Relaxed structures: amorphous SiO2/HfO2 with an oxide layer of 50% Be and 50% Sc

Each slab has the added oxide between SiO2 below and HfO2 above. Learned potentials melted, quenched and relaxed it. DFT then relaxed only its middle, for up to 12 steps.

A slab (Be4Hf24O106Sc4Si24), relaxed in r2SCAN:
162
Lattice="10.5 0 0 0 10.5 0 0 0 28" pbc="T T F"
O 7.79 6.24 5.317
O 10.41 6.859 5.307
O 4.939 6.402 5.369
O 6.233 4.165 5.542
O 9.533 4.225 5.647
O 2.525 7.428 5.692
O 0.733 9.463 5.678
O 2.498 0.951 5.857
O 7.831 2.153 5.939
Si 6.339 5.727 5.872
Si 9.263 5.832 5.9
O 10.414 1.648 5.964
Si 0.988 7.881 6.027
O 5.089 1.95 6.101
Si 1.001 0.464 6.305
Si 6.422 2.822 6.41
Si 9.294 2.764 6.373
Si 3.802 6.824 6.484
Si 3.625 1.691 6.769
O 2.949 3.075 7.255
O 4.55 7.909 7.449
O 3.467 5.588 7.517
O 6.349 5.993 7.479
O 9.305 6.053 7.524
O 0.857 7.606 7.63
O 0.977 0.293 7.911
O 1.061 4.887 7.867
O 3.947 0.714 8.002
O 9.174 3.035 7.997
O 6.599 3.22 7.997
O 7.126 8.416 7.954
Si 2.572 4.368 8.13
Si 5.906 7.375 8.184
Si 0.24 6.236 8.26
O 9.079 9.995 8.642
O 6.504 0.295 8.747
Si 7.905 3.385 8.974
Si 7.565 9.588 8.973
Si 0.031 0.039 9.211
Si 5.009 0.742 9.226
O 2.719 3.896 9.646
O 7.892 4.925 9.654
O 5.872 6.873 9.749
O 10.415 6.305 9.825
O 4.792 2.21 9.88
O 10.086 1.305 10.134
O 7.769 2.409 10.222
O 0.997 9.744 10.265
Be 9.091 5.995 10.375
O 4.717 10.18 10.403
O 7.584 9.166 10.544
Si 3.399 2.742 10.582
Si 6.778 5.828 10.613
O 2.441 1.427 10.812
Si 8.95 1.806 11.165
O 8.039 6.558 11.378
Si 1.805 0.044 11.465
O 6.001 5.001 11.682
O 3.791 3.525 11.891
O 9.541 3.025 12.017
Si 4.541 10.134 12.014
O 8.183 0.691 12.079
O 3.011 9.527 12.091
Si 7.547 9.694 12.083
Be 5.127 3.998 12.367
O 5.969 9.507 12.551
O 0.872 0.305 12.716
O 4.383 1.027 12.809
O 8.434 8.804 13.136
Sc 7.754 6.843 13.57
O 5.436 3.227 13.696
Hf 9.856 3.671 13.831
Si 4.173 2.152 13.945
O 9.096 5.534 13.976
O 2.772 2.97 14.116
Be 9.679 9.03 14.147
Be 0.911 0.778 14.223
O 3.72 7.865 14.298
O 6 6.271 14.493
O 0.205 7.875 14.478
O 0.904 4.865 14.63
Sc 2.029 8.887 14.592
O 0.285 2.153 14.718
O 2.338 0.316 14.916
O 10.123 10.298 14.853
O 8.4 3.03 14.965
Si 2.319 4.194 15.036
Si 4.5 6.676 14.975
O 3.498 5.352 15.054
O 7.225 0.886 15.41
O 4.583 1.624 15.433
Sc 6.466 2.788 15.382
O 8.179 7.283 15.55
Hf 10.181 6.418 15.788
Hf 9.242 1.254 15.879
O 2.222 3.823 16.609
O 5.663 4.292 16.639
Hf 6.952 6.082 16.631
O 4.819 6.866 16.609
O 2.217 9.023 16.629
Hf 3.352 0.301 16.776
O 8.719 5.059 16.842
O 5.103 9.542 16.774
O 1.529 6.453 16.86
Hf 6.56 0.357 17.248
O 8.583 10.266 17.194
Sc 3.247 5.61 17.327
O 10.077 2.343 17.482
O 7.266 2.323 17.617
O 10.008 7.482 17.552
O 2.074 1.273 17.871
O 4.889 1.417 17.937
O 6.961 7.341 18.119
Hf 1.481 3.012 18.316
Hf 8.757 3.667 18.317
Hf 1.548 8.149 18.267
Hf 5.372 3.262 18.395
Hf 4.959 8.273 18.394
Hf 8.73 8.714 18.406
O 3.334 7.043 18.701
O 3.482 4.128 18.782
O 3.446 9.602 18.823
O 0.032 4.412 18.922
O 6.944 4.524 18.92
O 0.041 9.484 18.947
O 6.792 9.7 18.915
O 1.701 3.179 20.514
O 5.199 3.178 20.514
O 8.7 3.178 20.515
O 1.698 8.428 20.515
O 5.2 8.429 20.517
O 8.7 8.429 20.517
O 1.701 0.454 20.71
O 5.203 0.453 20.709
O 8.7 0.453 20.714
O 1.704 5.704 20.707
O 5.2 5.703 20.71
O 8.701 5.702 20.713
Hf 3.451 4.589 20.998
Hf 6.949 4.59 20.998
Hf 10.452 4.59 20.998
Hf 3.451 9.841 20.999
Hf 6.95 9.839 21.003
Hf 10.451 9.839 21.001
Hf 1.702 1.926 22.097
Hf 5.201 1.924 22.097
Hf 8.701 1.925 22.098
Hf 1.702 7.174 22.097
Hf 5.2 7.174 22.099
Hf 8.702 7.174 22.099
O 3.452 0.777 22.523
O 6.95 0.777 22.528
O 10.451 0.777 22.524
O 3.45 3.218 22.47
O 6.947 3.216 22.469
O 10.451 3.216 22.468
O 3.451 6.027 22.526
O 6.949 6.028 22.523
O 10.454 6.024 22.523
O 3.447 8.468 22.469
O 6.95 8.467 22.474
O 10.451 8.464 22.472

A slab (Be4Hf24O106Sc4Si24), relaxed in r2SCAN:
162
Lattice="10.5 0 0 0 10.5 0 0 0 28" pbc="T T F"
O 7.074 5.351 5.126
O 8.519 3.264 5.197
O 4.987 6.878 5.286
O 9.658 9.838 5.317
O 0.181 1.954 5.465
O 0.359 4.674 5.478
O 10.15 7.222 5.489
O 5.812 2.971 5.564
O 3.707 4.437 5.601
O 2.232 6.563 5.556
O 7.643 7.976 5.566
Si 7.146 3.866 5.794
Si 6.57 6.749 5.776
Si 9.993 3.36 5.888
Si 3.713 6.039 5.949
Si 9.18 8.419 5.993
Si 0.029 0.477 6.117
Si 0.732 6.16 6.057
O 3.584 1.677 6.209
Si 4.358 3.107 6.298
O 1.559 10.446 6.325
Si 2.772 0.63 7.168
O 7.267 3.893 7.419
O 6.54 6.491 7.365
O 9.819 3.483 7.5
O 9.779 0.637 7.561
O 3.912 6.239 7.553
O 9.44 8.628 7.612
O 0.684 6.24 7.687
O 3.672 9.899 7.769
O 4.418 3.445 7.868
O 2.139 1.494 8.396
Si 8.556 4.02 8.374
Si 5.299 6.483 8.377
Si 9.726 9.904 8.638
O 8.817 5.601 8.697
O 5.259 7.962 9.008
Si 4.56 9.417 9.02
Si 10.313 6.155 9.079
Si 4.428 3.891 9.415
O 5.778 10.441 9.423
O 5.36 5.256 9.468
O 8.37 9.806 9.492
O 0.627 10.061 9.455
O 8.306 3.242 9.726
Si 1.269 1.077 9.752
O 2.961 4.266 9.969
O 0.559 5.078 10.034
O 3.315 9.249 10.036
O 10.3 7.456 10.106
O 10.416 1.843 10.223
Si 7.148 10.385 10.346
O 4.773 2.607 10.372
Si 1.962 5.169 10.829
O 2.606 6.69 10.803
O 2.397 1.271 10.902
Si 8.979 2.333 10.887
O 7.784 1.181 11.054
Si 2.874 8.232 11.183
Si 3.832 1.811 11.469
O 6.64 9.367 11.579
Si 0.024 7.973 11.659
O 1.487 8.816 11.829
O 4.662 0.505 11.977
O 9.289 8.876 12.09
O 9.199 3.065 12.248
O 4.12 8.371 12.214
O 1.706 4.674 12.348
Si 5.194 9.572 12.416
O 3.577 2.725 12.753
O 0.354 6.973 12.897
Be 0.784 5.574 13.45
Hf 7.896 8.911 13.528
Be 9.679 3.27 13.666
O 5.812 9.34 13.881
Hf 2.637 3.777 14.092
O 10.191 4.682 14.151
Sc 1.575 8.394 14.268
O 8.082 7.267 14.411
O 9.909 2.144 14.65
O 2.052 5.744 14.562
O 8.786 10.22 14.602
O 0.996 10.486 14.571
O 3.528 8.01 14.867
O 3.724 0.127 15.002
O 4.25 4.367 15.043
Si 10.04 0.636 15.077
Be 4.609 9.245 15.057
Be 2.257 0.626 15.331
Sc 8.896 5.704 15.307
O 2.184 2.378 15.502
O 7.499 4.34 15.533
O 0.602 8.128 15.846
Hf 3.456 6.337 15.957
Hf 5.82 3.865 16.248
O 5.422 9.342 16.453
O 10.041 0.488 16.733
O 5.882 1.825 16.754
O 5.311 5.93 16.796
O 2.195 0.203 17.011
Hf 4.256 0.466 16.984
O 2.337 4.815 17.295
O 9.298 5.85 17.311
Hf 2.039 2.844 17.474
O 2.843 7.488 17.472
Hf 0.717 9.248 17.497
O 9.058 8.964 17.888
Sc 6.825 9.374 17.889
O 3.736 2.223 18.136
O 0.216 2.67 18.304
O 5.904 3.923 18.269
O 8.089 2.61 18.62
Sc 9.346 4.185 18.606
O 6.996 7.607 18.608
O 5.163 0.05 18.739
Hf 9.466 1.024 18.657
Hf 5.872 5.911 18.753
Hf 2.12 6.268 18.837
Hf 9.113 7.166 18.818
O 0.611 7.73 18.84
Hf 6.15 1.954 18.862
O 7.591 0.277 19.234
O 0.49 10.464 19.291
O 0.44 5.225 19.364
O 7.801 5.369 19.373
O 4.006 5.606 19.379
O 2.339 1.392 20.95
O 5.844 1.389 20.949
O 5.844 6.64 20.947
O 9.345 6.641 20.947
O 9.342 1.392 20.953
O 2.339 6.643 20.951
O 2.343 4.114 21.146
O 5.843 4.112 21.14
O 9.343 4.112 21.148
O 2.342 9.365 21.148
O 5.843 9.361 21.143
O 9.342 9.364 21.143
Hf 0.593 5.229 21.435
Hf 4.093 5.228 21.431
Hf 7.593 5.227 21.429
Hf 0.591 10.479 21.435
Hf 4.093 10.477 21.432
Hf 7.593 10.479 21.433
Hf 2.342 2.641 22.535
Hf 5.842 2.641 22.532
Hf 9.342 2.641 22.539
Hf 2.341 7.891 22.536
Hf 5.843 7.89 22.532
Hf 9.342 7.89 22.533
O 0.592 1.347 22.91
O 4.092 1.345 22.904
O 7.593 1.346 22.909
O 0.59 6.596 22.91
O 4.094 6.594 22.905
O 7.594 6.596 22.902
O 0.593 3.789 22.962
O 4.093 3.787 22.958
O 7.589 3.789 22.96
O 0.59 9.039 22.96
O 4.093 9.036 22.959
O 7.591 9.038 22.96

A slab (Be4Hf24O106Sc4Si24), relaxed in r2SCAN:
162
Lattice="10.5 0 0 0 10.5 0 0 0 28" pbc="T T F"
O 1.726 0.815 5.255
O 8.563 4.352 5.309
O 8.873 7.211 5.388
O 9.904 9.843 5.376
O 4.494 1.259 5.454
O 7.326 1.817 5.579
O 9.898 2.016 5.613
O 2.766 3.223 5.636
Si 0.227 0.651 5.917
Si 2.967 1.622 5.947
O 5.592 3.574 5.86
O 6.58 5.995 5.917
Si 8.563 2.838 5.994
Si 8.208 5.837 5.965
Si 5.797 2.002 6.122
O 1.761 5.754 6.141
Si 9.53 8.482 6.204
Si 2.728 4.519 6.59
Si 5.654 4.928 6.726
O 0.451 7.987 6.758
O 4.114 5.325 6.851
Si 1.43 6.865 7.292
O 8.553 8.902 7.417
O 0.432 0.506 7.533
O 2.876 1.287 7.542
O 8.64 5.703 7.535
O 8.455 3.114 7.608
O 5.712 1.647 7.693
O 2.737 7.598 7.922
O 2.188 3.916 8.005
O 6.353 4.644 8.172
Si 7.969 4.474 8.382
Si 1.719 0.686 8.517
O 0.811 6.047 8.544
O 6.681 10.021 8.835
Si 8.082 9.222 8.915
Si 5.903 0.883 9.085
O 2.297 9.846 9.069
Si 1.615 4.83 9.279
Si 2.764 8.375 9.315
O 9.097 10.22 9.603
O 1.564 1.64 9.826
O 7.995 7.86 9.803
O 6.601 2.081 9.883
O 4.255 8.277 9.906
O 8.247 4.13 9.966
O 4.794 0.348 10.15
O 0.608 4.153 10.342
O 2.705 5.515 10.35
O 1.715 7.89 10.446
Si 7.669 2.802 10.769
Be 9.523 0.302 10.871
Si 4.882 9.388 10.904
Si 1.402 1.312 11.435
O 8.629 1.669 11.419
Si 2.096 6.656 11.377
Si 7.617 7.889 11.387
O 6.25 8.757 11.441
O 0.36 0.12 11.562
O 6.901 3.581 12.012
Si 0.458 4.24 11.988
O 7.577 6.407 11.954
O 0.708 6.051 12.076
O 0.535 2.534 12.174
Be 8.112 5.038 12.163
O 4.021 9.585 12.245
O 2.746 1.33 12.314
O 8.595 8.83 12.313
O 9.393 4.242 12.545
O 2.898 7.172 12.711
O 4.298 3.946 13.028
O 1.681 4.29 13.202
Sc 9.356 2.05 13.283
Si 5.842 3.505 13.301
Be 3.431 8.593 13.252
Sc 3.958 0.726 13.69
Si 8.411 9.531 13.773
O 9.691 0.127 13.983
O 5.745 2.026 13.968
O 7.099 10.406 13.956
Si 3.022 3.907 14.056
O 6.54 4.725 14.093
Hf 1.314 6.391 14.168
O 1.05 8.28 14.54
O 3.564 9.423 14.578
Be 6.939 1.185 14.846
O 8.281 2.246 14.925
O 3.088 2.512 14.897
O 2.933 5.288 14.974
O 10.244 5.755 15.047
O 8.802 8.521 14.983
Hf 0.042 9.648 15.582
Hf 6.173 5.427 15.848
O 4.793 6.826 16.157
Sc 9.222 6.854 16.299
O 6.811 0.896 16.531
O 1.624 0.081 16.568
O 4.742 4.068 16.639
Sc 3.38 9.246 16.566
O 7.288 6.876 16.671
O 4.225 0.598 16.754
O 7.342 4.035 16.884
O 2.285 7.436 16.894
O 9.609 0.46 17.014
Hf 8.354 2.149 16.99
O 2.075 4.03 17.04
Hf 3.441 2.394 17.072
Hf 3.359 5.723 17.108
O 10.195 8.384 17.175
O 10.189 5.857 17.938
O 4.81 9.002 18.02
O 10.048 2.622 18.103
Hf 5.816 0.368 18.219
Hf 0.693 0.631 18.309
Hf 0.669 4.201 18.415
Hf 0.963 7.501 18.414
Hf 6.185 7.479 18.358
O 4.811 2.303 18.537
Hf 6.061 4.005 18.491
O 4.837 5.763 18.509
O 2.065 2.083 18.705
O 7.328 2.19 18.822
O 7.171 9.249 18.849
O 2.107 5.784 18.905
O 1.736 9.351 18.875
O 7.264 5.721 18.994
O 0.825 0.498 20.509
O 6.074 0.499 20.515
O 0.828 3.998 20.508
O 6.077 3.998 20.514
O 0.826 7.499 20.509
O 6.075 7.5 20.514
O 3.353 0.499 20.708
O 8.602 0.5 20.711
O 3.356 3.999 20.707
O 8.605 4 20.711
O 3.354 7.498 20.708
O 8.603 7.502 20.712
Hf 2.242 2.249 20.992
Hf 7.492 2.25 20.999
Hf 2.243 5.747 20.992
Hf 7.493 5.75 20.998
Hf 2.241 9.248 20.992
Hf 7.489 9.25 21.001
Hf 4.825 0.498 22.099
Hf 10.079 0.499 22.095
Hf 4.828 3.998 22.098
Hf 10.08 3.999 22.095
Hf 4.826 7.497 22.098
Hf 10.079 7.499 22.095
O 0.873 2.25 22.463
O 3.681 2.25 22.521
O 6.122 2.248 22.471
O 8.933 2.25 22.524
O 0.874 5.747 22.463
O 3.682 5.749 22.522
O 6.123 5.748 22.468
O 8.935 5.752 22.523
O 0.874 9.249 22.466
O 3.681 9.249 22.52
O 6.121 9.249 22.473
O 8.934 9.251 22.524

A slab (Be4Hf24O106Sc4Si24), relaxed in r2SCAN:
162
Lattice="10.5 0 0 0 10.5 0 0 0 28" pbc="T T F"
O 9.453 1.031 5.24
O 0.976 9.902 5.232
O 2.692 1.472 5.252
O 9.105 8.671 5.438
O 3.424 9.337 5.425
O 3.265 4.152 5.474
O 4.354 6.725 5.498
O 8.498 3.562 5.621
Si 9.963 10.041 5.751
Si 2.359 10.477 5.847
O 0.69 3.065 5.87
O 5.934 4.643 5.909
Si 9.647 2.476 6.035
Si 2.338 2.895 6.002
O 8.193 6.123 5.965
Si 4.397 5.188 6.113
Si 4.208 8.184 6.245
Si 7.524 4.675 6.349
O 5.645 8.907 6.523
Si 8.807 7.499 6.571
O 10.143 7.243 7.435
O 9.979 10.101 7.373
O 2.252 0.192 7.479
O 9.347 2.107 7.598
O 2.799 2.696 7.559
O 3.351 7.867 7.598
O 7.481 0.161 7.725
O 3.961 5.355 7.681
O 7.769 8.031 7.678
Si 6.704 9.219 7.708
O 7.533 4.379 7.936
Si 9.003 0.622 8.155
Si 2.952 1.328 8.423
Si 3.072 6.487 8.433
O 1.5 6.109 8.566
O 4.458 0.77 8.687
Si 0.046 6.806 8.912
O 5.99 9.232 9.167
Si 8.17 4.711 9.447
O 9.509 5.649 9.386
O 9.359 0.235 9.68
O 2.072 1.556 9.725
Si 4.888 10.19 9.847
O 3.779 6.567 9.855
O -0.001 8.146 9.884
O 7.01 5.526 10.247
O 8.588 3.384 10.34
O 3.771 9.149 10.443
Si 10.076 9.568 10.603
Si 4.086 7.645 10.993
O 5.265 0.618 11.111
Si 1.505 1.34 11.214
O 0.867 10.332 11.271
O 5.646 7.518 11.415
O 0.364 2.47 11.508
Si 6.656 6.268 11.649
Si 9.264 2.796 11.725
O 8.994 9.313 11.792
O 2.843 1.519 12.134
O 3.103 7.177 12.158
O 8.637 1.384 12.259
Si 4.392 1.03 12.426
O 7.973 6.611 12.518
O 5.93 5.26 12.73
O 8.949 3.837 12.958
Si 8.647 10.39 12.964
O 5.213 2.278 13.1
Si 2.362 6.668 13.483
O 4.297 10.285 13.459
O 0.877 7.326 13.571
O 7.163 10.357 13.632
Sc 4.649 4.172 13.798
O 2.624 5.077 13.768
Hf 7.808 5.44 14.113
O 9.79 10.165 14.144
Be 5.699 9.794 14.188
Be 9.576 3.416 14.428
O 0.551 2.836 14.531
O 1.73 0.269 14.567
Sc 6.83 1.821 14.612
O 3.025 7.597 14.673
O 6.456 3.871 14.871
O 5.874 8.363 14.913
Hf 1.241 8.803 14.916
O 8.746 2.104 15.029
O 9.376 4.798 15.212
O 3.787 2.883 15.3
O 5.438 0.484 15.37
Sc 1.936 3.861 15.416
O 8.158 6.994 15.433
Hf 10.451 1.135 15.49
Be 7.346 8.357 15.537
Hf 3.378 0.816 15.568
O 4.569 5.476 15.688
Hf 4.472 7.476 16.161
O 0.829 7.548 16.427
O 3.019 9.29 16.41
O 7.625 9.478 16.6
O 1.752 1.884 16.675
Hf 9.772 6.165 16.739
O 0.431 9.926 16.715
Hf 5.418 3.922 16.775
O 1.171 5.025 16.848
O 6.653 2.106 16.974
Sc 5.811 10.448 17.222
O 6.64 5.284 17.323
O 4.063 0.976 17.599
O 5.558 8.49 17.641
O 9.625 1.367 17.713
O 3.253 6.998 17.765
Be 0.222 0.316 17.938
Hf 1.782 8.518 17.95
O 3.754 3.793 18.045
O 9.191 7.682 17.966
O 9.014 4.997 18.211
Hf 7.569 8.537 18.436
Hf 7.905 1.905 18.509
Hf 2.607 2.001 18.519
Hf 2.297 5.302 18.499
Si 7.513 5.233 18.772
O 1.384 0.075 18.939
O 6.992 0.133 18.953
O 1.387 3.512 19.095
O 6.884 3.656 19.097
O 6.889 6.751 19.149
O 1.149 6.927 19.061
O 2.602 1.769 20.676
O 7.853 1.768 20.678
O 2.602 5.262 20.674
O 7.851 5.264 20.679
O 2.6 8.767 20.672
O 7.85 8.766 20.677
O 0.074 1.771 20.873
O 5.324 1.763 20.866
O 0.072 5.266 20.87
O 5.324 5.26 20.871
O 0.072 8.767 20.872
O 5.322 8.762 20.869
Hf 1.188 0.018 21.159
Hf 6.439 0.014 21.159
Hf 1.192 3.519 21.161
Hf 6.442 3.513 21.159
Hf 1.187 7.016 21.156
Hf 6.438 7.012 21.16
Hf 3.856 1.762 22.26
Hf 9.105 1.768 22.264
Hf 3.853 5.26 22.26
Hf 9.104 5.265 22.263
Hf 3.851 8.761 22.257
Hf 9.101 8.765 22.262
O 2.558 0.014 22.631
O 7.808 0.016 22.634
O 2.561 3.517 22.636
O 7.81 3.516 22.636
O 2.557 7.017 22.627
O 7.806 7.019 22.635
O 5 0.012 22.681
O 10.249 0.018 22.684
O 5.003 3.509 22.685
O 10.253 3.519 22.689
O 4.998 7.01 22.684
O 10.249 7.015 22.685

A slab (Be4Hf24O106Sc4Si24), relaxed in r2SCAN:
162
Lattice="10.5 0 0 0 10.5 0 0 0 28" pbc="T T F"
O 9.097 1.572 5.088
O 8.231 4.339 5.177
O 7.171 6.848 5.178
O 8.261 9.441 5.234
O 0.413 10.182 5.478
Si 9.341 0.075 5.739
O 5.529 4.785 5.849
O 3.192 10.084 5.829
Si 8.939 3.014 5.88
Si 7.1 5.345 5.859
Si 7.196 8.347 5.866
O 5.653 8.899 5.884
O 5.599 0.946 6.063
O 2.897 3.779 6.302
O 10.487 3.394 6.391
Si 4.717 10.113 6.449
Si 1.708 10.411 6.461
O 1.726 1.472 6.9
O 7.702 2.66 6.904
Si 4.393 4.19 6.907
Si 1.526 3.075 6.965
Si 6.295 1.896 7.201
O 9.164 0.213 7.357
O 7.541 5.536 7.418
O 7.702 8.119 7.396
O 5.116 2.912 7.603
O 1.435 9.415 7.718
O 4.138 5.215 8.14
O 4.487 10.1 8.058
O 6.744 0.899 8.392
Si 7.386 6.855 8.362
O 1.603 3.578 8.498
Si 8.28 0.438 8.678
O 5.848 6.997 8.861
Si 1.566 9.247 9.322
O 8.935 1.674 9.453
Si 4.866 5.841 9.46
O 8.463 6.759 9.543
O 8.125 9.666 9.65
Si 4.356 10.273 9.636
O 1.275 7.743 9.792
Si 1.196 3.877 10.034
O 3.023 9.445 9.983
O 0.59 10.352 10.032
O 4.013 1.296 10.089
O 3.732 6.589 10.331
O 10.154 3.64 10.426
O 5.719 4.766 10.364
O 1.429 5.377 10.463
O 5.562 9.669 10.465
Si 2.167 6.75 10.718
Si 9.098 2.48 10.823
O 2.237 3.04 10.946
Si 7.104 9.559 10.923
Si 8.388 6.911 11.161
Si 3.225 1.866 11.372
O 7.674 3.07 11.353
O 7.283 8.057 11.507
Si 0.58 0.339 11.574
Si 6.737 4.41 11.631
O 9.989 1.501 11.824
O 7.855 5.544 11.777
O 9.766 7.213 11.888
O 7.466 0.151 12.015
O 2.158 0.771 12.035
O 2.136 7.126 12.306
O 4.323 2.29 12.474
O 0.581 9.626 12.628
O 5.933 4.461 13.027
Be 7.617 10.065 13.378
Sc 10.262 7.966 13.549
Be 1.837 10.133 13.471
Si 2.602 7.227 13.863
O 8.795 9.266 13.982
Si 4.217 2.177 14.1
O 2.65 8.844 14.129
O 3.735 6.117 14.248
O 6.443 9.645 14.299
O 4.141 0.597 14.413
O 2.769 2.872 14.452
O 1.414 0.595 14.637
Be 5.045 9.896 14.72
Hf 5.466 5.116 14.846
O 1.338 6.629 14.753
O 6.53 6.701 14.829
Be 1.424 2.116 14.897
O 5.313 2.919 15.044
O 9.363 7.196 15.28
Hf 7.605 8.219 15.271
Sc 2.234 4.69 15.355
O 0.651 3.269 15.594
Sc 2.741 10.283 15.915
O 4.551 9.301 16.085
O 3.939 4.605 16.476
Sc 0.112 6.828 16.75
O 6.588 4.619 16.814
O 1.634 8.804 17.034
O 4.119 1.36 17.112
O 7.049 8.968 17.062
O 1.625 1.073 17.172
O 6.662 1.453 17.244
O 1.444 5.143 17.169
O 9.584 1.535 17.32
Hf 5.272 3.105 17.281
Hf 10.489 3.474 17.519
O 9.396 5.284 17.456
Hf 5.467 10.312 17.544
O 9.645 8.351 17.703
Hf 0.082 10.261 17.739
Hf 7.689 4.922 18.52
O 3.863 6.796 18.518
Hf 2.777 1.486 18.733
Hf 8.04 1.571 18.733
Hf 2.809 5.139 18.666
O 3.832 3.315 18.768
Hf 2.66 8.34 18.772
Hf 7.987 8.609 18.808
O 3.851 10.054 18.787
O 8.983 3.339 18.937
O 1.302 3.162 19.063
O 6.483 3.263 19.112
O 7.104 6.772 19.109
O 9.112 10.346 19.126
O 1.366 6.771 19.211
O 1.331 10.24 19.281
O 6.601 10.192 19.254
O 2.517 1.497 20.849
O 7.769 1.504 20.856
O 2.519 5.001 20.851
O 7.769 4.995 20.856
O 2.518 8.499 20.855
O 7.768 8.499 20.855
O 5.241 1.5 21.045
O 10.49 1.498 21.045
O 5.241 4.998 21.049
O 10.491 5 21.047
O 5.242 8.498 21.05
O 10.49 8.499 21.049
Hf 1.105 3.249 21.331
Hf 6.359 3.249 21.341
Hf 1.107 6.75 21.337
Hf 6.356 6.748 21.339
Hf 1.106 10.249 21.335
Hf 6.356 10.25 21.337
Hf 3.769 1.497 22.435
Hf 9.022 1.498 22.44
Hf 3.769 4.997 22.437
Hf 9.021 4.998 22.44
Hf 3.77 8.497 22.438
Hf 9.02 8.498 22.439
O 2.475 3.25 22.805
O 7.726 3.252 22.819
O 2.475 6.749 22.812
O 7.726 6.75 22.812
O 2.475 10.253 22.81
O 7.726 10.252 22.81
O 4.917 3.246 22.863
O 10.169 3.248 22.86
O 4.917 6.747 22.863
O 10.168 6.749 22.863
O 4.916 10.248 22.861
O 10.168 10.249 22.863

A slab (Be4Hf24O106Sc4Si24), relaxed in r2SCAN:
162
Lattice="10.5 0 0 0 10.5 0 0 0 28" pbc="T T F"
O 8.244 7.063 5.042
O 8.393 4.509 5.052
O 7.973 9.884 5.126
O 0.347 5.81 5.263
O 7.394 2.097 5.394
O 5.726 4.216 5.527
O 3.001 4.612 5.556
Si 9.213 5.822 5.578
O 9.852 1.128 5.73
Si 7.237 3.66 5.83
Si 8.248 0.815 5.902
Si 8.273 8.459 5.883
O 0.649 3.451 5.973
Si 1.443 4.853 6.066
O 4.195 2.248 6.163
Si 4.308 3.884 6.25
O 9.821 8.393 6.32
Si 0.405 1.994 6.61
O 1.873 1.411 6.861
O 1.326 9.439 7.13
O 9.158 5.789 7.205
Si 3.43 1.327 7.25
O 7.431 8.527 7.298
O 7.485 3.846 7.443
O 3.8 10.243 7.355
O 7.784 0.582 7.456
O 1.698 5.361 7.597
Si 0.031 8.687 7.723
O 4.382 4.26 7.854
O 3.086 7.684 7.917
O 10.147 2.132 8.005
Si 2.68 9.255 7.978
Si 8.338 4.94 8.301
Si 7.905 9.722 8.337
Si 1.965 6.646 8.536
O 0.535 7.417 8.593
O 3.798 1.893 8.723
O 9.495 9.501 8.667
Si 3.431 3.446 9.044
O 1.76 3.434 9.16
O 9.542 4.199 9.229
Si 0.151 2.988 9.309
O 7.665 5.87 9.446
O 2.38 9.389 9.618
O 7.062 9.985 9.661
O 2.28 6.693 10.121
O 4.005 3.969 10.438
O 0.108 2.061 10.636
Si 2.006 8.236 10.723
O 8.223 8.085 10.805
Si 8.162 6.473 10.876
Si 7.742 9.637 11.096
O 0.503 8.488 11.293
O 8.939 0.188 11.442
O 9.659 6.187 11.473
Si 9.99 1.335 11.979
Si 3.828 4.045 12.048
O 2.96 8.208 12.035
O 7.267 5.86 12.06
O 6.657 9.56 12.246
Si 10.203 7.507 12.317
O 2.985 5.405 12.412
O 3.134 2.783 12.701
O 5.311 4.279 12.694
O 5.071 6.938 12.743
O 9.396 2.57 12.847
Si 3.461 6.905 12.834
O 0.63 0.521 12.902
Si 6.039 5.671 13.042
O 0.828 6.772 13.225
O 9.108 8.129 13.403
Be 3.68 1.825 13.709
Sc 0.036 4.799 13.933
O 3.08 0.366 14.031
Hf 7.249 9.412 14.125
Si 1.486 0.031 14.203
O 8.236 0.484 14.282
O 3.13 7.024 14.452
O 8.801 5.392 14.585
Be 1.487 7.365 14.582
O 6.231 5.784 14.674
O 4.816 1.941 14.759
Sc 8.789 2.251 14.754
O 1.162 8.989 14.827
O 5.487 9.727 14.941
O 0.295 3.228 15.003
Be 4.406 0.362 15.091
Sc 9.224 7.23 15.298
Be 7.517 5.034 15.526
O 0.683 6.299 15.508
O 1.074 0.799 15.582
O 7.283 3.441 15.584
Hf 4.502 6.303 15.859
O 7.667 8.359 15.91
Hf 5.72 2.511 16.495
O 9.389 1.336 16.624
O 4.753 4.42 16.648
O 4.276 0.522 16.715
O 6.835 0.856 16.78
Hf 0.507 2.596 16.957
O 9.912 4.383 17.009
O 4.915 7.791 16.99
Sc 5.91 9.582 17.003
Hf 0.59 9.86 16.976
O 7.689 5.84 17.09
O 2.862 6.236 17.069
O 10.052 7.925 17.155
Hf 0.736 5.895 17.507
O 1.773 4.041 17.783
O 2.247 9.246 17.791
O 1.557 1.167 17.992
Hf 8.233 1.026 18.24
O 7.126 2.803 18.259
Hf 8.169 7.557 18.279
Hf 3.386 0.637 18.439
Hf 8.49 4.267 18.386
Hf 3.606 4.449 18.379
O 7.459 9.471 18.424
Hf 3.402 7.738 18.547
O 4.369 2.524 18.569
O 9.948 10.199 18.61
O 9.828 2.58 18.789
O 9.608 5.967 18.934
O 4.582 6.107 18.975
O 4.582 9.551 19.038
O 1.603 6.709 19.205
O 6.949 6.95 19.875
O 9.159 8.021 20.134
O 8.626 3.964 20.397
O 3.473 4.345 20.455
Hf 9.898 9.876 20.529
O 3.491 0.966 20.615
O 6.104 0.964 20.564
O 8.811 1.068 20.593
O 6.001 4.411 20.574
O 3.541 7.815 20.579
O 0.719 4.438 20.798
Hf 0.05 6.434 20.78
Hf 4.981 2.692 20.951
Hf 5.087 6.226 20.981
O 0.791 0.779 21.122
Hf 10.149 2.636 21.058
O 0.813 8.383 21.328
Hf 4.888 9.905 21.293
Hf 7.662 7.647 21.652
O 5.686 8.174 21.782
Hf 7.573 4.339 21.976
O 8.966 6.071 21.988
Hf 7.441 1.026 22.129
Hf 2.267 4.441 22.1
O 8.401 9.546 22.091
Hf 2.507 7.788 22.237
Hf 2.366 1.162 22.261
O 3.614 2.762 22.491
O 6.335 2.778 22.459
O 6.536 6.013 22.478
O 3.692 6.053 22.5
O 1.237 6.197 22.542
O 8.81 2.695 22.61
O 1.136 2.771 22.663
O 3.068 9.743 22.686
O 5.825 0.082 22.868
